Relaxed surfaces of RbTiTe2 (C2/c)

Miller indices refer to the conventional cell with roughly a = 8.1 Å, b = 13.3 Å, c = 6.4 Å, beta = 113.9°. A slab's termination, or an adsorbate's site, needn't be the most stable one. Unless it was free, the lattice is the bulk crystal's, which may come from another functional.

A (010) slab (4 Rb, 8 Te and 4 Ti atoms, net moment 4 μB), relaxed in r2SCAN:
16
Lattice="6.4243 0 0 -3.0923 7.4527 0 0 0 26.2896" pbc="T T F"
Rb 4.818 0 8.173
Te 1.675 2.188 8.31
Te -1.555 5.265 8.31
Ti 0.06 3.726 9.775
Ti 3.272 3.726 9.808
Te 4.899 2.217 11.31
Te 1.645 5.235 11.31
Rb 1.606 0 11.708
Rb 0.06 3.726 14.582
Te 3.191 1.509 14.979
Te 3.353 5.944 14.979
Ti 1.606 0 16.515
Ti 4.818 0 16.482
Te -0.009 1.538 17.979
Te 0.129 5.914 17.979
Rb 3.272 3.726 18.117

A (110) slab (4 Rb, 8 Te and 4 Ti atoms, net moment 4 μB), relaxed in r2SCAN:
16
Lattice="6.4243 0 0 1.666 7.6138 0 0 0 27.0629" pbc="T T F"
Te 4.814 1.006 8.206
Rb 4.79 5.159 8.372
Te 1.59 3.758 9.563
Ti 3.233 1.744 10.225
Ti 6.456 1.683 10.197
Te 3.334 7.342 11.037
Te 4.876 2.434 12.217
Rb 6.527 5.948 12.659
Rb 1.564 1.666 14.404
Te 3.214 5.18 14.846
Te 4.757 0.272 16.026
Ti 4.857 5.87 16.838
Ti 1.634 5.931 16.866
Te 6.501 3.856 17.5
Rb 3.3 2.455 18.691
Te 3.276 6.608 18.857

A (130) slab (6 Rb, 12 Te and 6 Ti atoms, net moment 6 μB), relaxed in r2SCAN:
24
Lattice="6.4243 0 0 -1.4264 13.0022 0 0 0 27.6356" pbc="T T F"
Te 1.698 10.197 7.971
Te 4.94 7.501 9.542
Ti 0.099 9.622 10.002
Ti 3.336 9.611 9.964
Rb 3.132 0.376 10.077
Rb 1.709 5.752 10.366
Te 4.908 11.681 10.617
Te 4.856 3.517 11.682
Te 1.745 9.126 12.064
Rb 4.903 7.498 13.446
Te 1.699 1.098 13.523
Ti 0.046 3.183 13.799
Ti 3.285 3.224 13.836
Te 1.633 5.31 14.113
Rb 3.427 11.912 14.19
Te 0.16 10.284 15.572
Te 4.9 2.891 15.954
Te 3.422 7.729 17.019
Rb 1.623 0.655 17.27
Rb 0.2 6.032 17.558
Ti 1.807 9.788 17.634
Ti 4.994 9.799 17.672
Te 3.39 11.909 18.093
Te 0.208 9.213 19.665
